Relaxed structures: Ge/In0.1875Al0.8125As on GaAs(110)

Each layer is strained to the substrate's lattice, and an alloy is one quasirandom cell.

A superlattice of the two layers (Al26As32Ge64In6), relaxed in r2SCAN:
128
Lattice="7.9917 0 0 0 11.302 0 0 0 32.3951" pbc="T T T"
Ge 1.999 4.275 0.923
Ge 5.993 4.275 0.923
Ge 1.996 9.924 0.92
Ge 5.996 9.924 0.92
Ge 0 0.034 1.019
Ge 3.996 0.033 0.998
Ge 0 5.682 1.015
Ge 3.996 5.683 1.023
Ge 0 1.521 2.961
Ge 3.996 1.518 2.952
Ge 1.999 2.933 2.965
Ge 5.993 2.933 2.965
Ge 0 7.174 2.958
Ge 3.996 7.175 2.962
Ge 1.998 8.588 2.966
Ge 5.993 8.588 2.966
Ge 0 0.097 4.952
Ge 3.996 0.096 4.952
Ge 1.999 4.333 4.971
Ge 5.993 4.333 4.971
Ge 0 5.748 4.951
Ge 3.996 5.747 4.951
Ge 1.998 9.986 4.972
Ge 5.994 9.986 4.972
Ge 0 1.51 6.948
Ge 3.996 7.163 6.947
Ge 3.996 1.506 6.957
Ge 1.999 2.922 6.972
Ge 5.993 2.922 6.972
Ge 0 7.162 6.95
Ge 1.998 8.576 6.972
Ge 5.993 8.576 6.972
Ge 0 0.1 8.944
Ge 0 5.748 8.946
Ge 3.996 5.75 8.939
Ge 3.996 0.1 8.964
Ge 1.999 4.337 8.973
Ge 5.993 4.337 8.973
Ge 1.997 9.987 8.976
Ge 5.995 9.987 8.976
Ge 0 1.52 10.931
Ge 0 7.15 10.947
Ge 3.996 7.163 10.929
Ge 3.996 1.523 10.959
Ge 1.996 2.933 10.984
Ge 5.995 2.933 10.984
Ge 1.995 8.57 10.979
Ge 5.997 8.57 10.979
Ge 0 0.109 12.913
Ge 3.996 5.761 12.918
Ge 3.996 0.117 12.955
Ge 2.007 4.347 12.997
Ge 5.985 4.347 12.997
Ge 0 5.755 12.955
Ge 2.001 10.015 12.966
Ge 5.99 10.015 12.966
Ge 0 1.486 14.908
Ge 2.024 2.831 14.936
Ge 5.967 2.831 14.936
Ge 3.996 7.144 14.909
Ge 0 7.17 14.938
Ge 2.011 8.547 14.927
Ge 5.981 8.547 14.927
Ge 3.996 1.389 15.036
In 0 5.645 17.018
In 3.996 5.644 17.01
In 0 11.3 17.015
As 1.997 4.007 17.082
As 5.995 4.007 17.082
As 2.079 9.741 17.083
As 5.913 9.741 17.083
Al 3.996 11.246 17.061
As 3.996 1.275 19.14
Al 2.014 2.701 19.149
Al 5.978 2.701 19.149
As 0 1.36 19.235
As 0 7.031 19.225
As 3.996 7.011 19.229
Al 2.009 8.397 19.151
Al 5.983 8.397 19.151
As 2.01 4.15 21.144
As 5.982 4.15 21.144
As 1.999 9.824 21.146
As 5.993 9.824 21.146
Al 0 5.557 21.164
Al 3.996 5.558 21.164
Al 0 11.21 21.167
Al 3.996 11.213 21.167
As 0 1.364 23.104
Al 2.016 2.713 23.144
Al 5.975 2.713 23.144
As 0 7.035 23.11
As 3.996 7.014 23.105
Al 2.01 8.41 23.148
Al 5.982 8.41 23.148
As 3.996 1.28 23.194
As 1.997 3.956 25.233
As 5.995 3.956 25.233
As 2.091 9.695 25.233
As 5.901 9.695 25.233
Al 3.996 11.202 25.242
In 0 5.58 25.264
In 3.996 5.578 25.273
In 0 11.225 25.269
As 3.996 1.272 27.297
Al 2.018 2.709 27.314
Al 5.974 2.709 27.314
Al 2.012 8.424 27.321
Al 5.98 8.424 27.321
As 0 1.366 27.44
As 3.996 7.029 27.437
As 0 7.057 27.41
As 2.005 4.157 29.292
As 5.987 4.157 29.292
Al 0 5.56 29.342
As 1.998 9.823 29.324
As 5.993 9.823 29.324
Al 3.996 11.219 29.337
Al 3.996 5.563 29.377
Al 0 11.216 29.386
As 3.996 1.377 31.321
Al 1.998 2.802 31.341
Al 5.994 2.802 31.341
As 0 7.006 31.334
Al 1.995 8.439 31.347
Al 5.996 8.439 31.347
As 0 1.376 31.355
As 3.996 7.017 31.353
